Relaxed structures: I41/amd SrCu2O2(100) on Pbca HfO2(010)

1 cell of SrCu2O2(100) on 2 of HfO2(010), with [010] along [001]; the film is strained by +2.5% and −3.8% in the plane and +0.0% along its normal. The learned potential PET-MAD placed the film on the substrate, for up to three pairs of terminations. DFT then relaxed up to 6 Å on each side of the interface, with the rest of the substrate held and the rest of the film rigid, and the same atoms of each slab alone.

The strained slab of I41/amd SrCu2O2(100) alone (28 Cu, 28 O and 14 Sr atoms), relaxed in r2SCAN+rVV10:
70
Lattice="0 5.2138 0 -10.074 0 0 0 0 30.24" pbc="T T F"
Cu -6.668 2.732 6.558
Cu -4.695 1.429 6.919
O -8.526 2.731 6.899
Cu -4.694 4.03 6.919
Sr -8.475 0.124 7.007
Sr -1.017 2.732 7.013
O -5.956 0.122 7.066
O -0.786 0.125 7.069
O -3.442 2.729 7.087
Cu -2.112 0.124 8.32
Cu -7.723 2.731 8.675
O -8.5 0.126 9.644
O -3.46 0.124 9.612
Sr -6.004 0.126 9.687
Cu -9.813 1.425 9.66
O -6.099 2.732 9.72
Sr -3.533 2.73 9.691
O -1.038 2.731 9.71
Cu -9.812 4.038 9.661
Cu -2.249 0.118 11.008
Cu -7.253 2.741 11.137
Sr -8.592 0.134 12.402
O -6.11 0.129 12.402
O -1.037 0.1 12.403
Cu -4.817 1.431 12.402
O -3.516 2.728 12.403
Sr -1.036 2.729 12.401
O -8.586 2.76 12.402
Cu -4.809 4.038 12.402
Cu -2.295 0.129 13.755
Cu -7.33 2.736 13.758
O -8.553 0.121 15.113
Sr -6.073 0.122 15.111
O -3.55 0.153 15.111
Cu -9.846 1.432 15.111
O -6.074 2.707 15.113
Sr -3.555 2.741 15.111
O -1.073 2.736 15.111
Cu -9.854 4.038 15.111
Cu -2.293 0.13 16.467
Cu -7.332 2.736 16.464
Sr -8.592 0.134 17.821
O -6.11 0.129 17.821
O -1.037 0.1 17.822
Cu -4.817 1.431 17.821
O -3.516 2.728 17.822
Sr -1.036 2.729 17.82
O -8.586 2.76 17.82
Cu -4.809 4.038 17.821
Cu -7.268 2.743 19.095
Cu -2.26 0.12 19.202
Sr -5.999 0.126 20.549
O -6.108 2.731 20.498
O -1.038 2.73 20.505
O -8.493 0.125 20.553
O -3.449 0.125 20.606
Cu -9.811 1.424 20.553
Sr -3.531 2.73 20.56
Cu -9.813 4.039 20.553
Cu -7.698 2.733 21.58
Cu -2.096 0.125 21.894
O -5.971 0.124 23.137
O -3.442 2.73 23.111
Sr -8.48 0.122 23.218
O -0.794 0.123 23.163
Sr -1.024 2.728 23.248
Cu -4.69 1.417 23.294
O -8.524 2.728 23.321
Cu -4.691 4.043 23.294
Cu -6.659 2.728 23.726
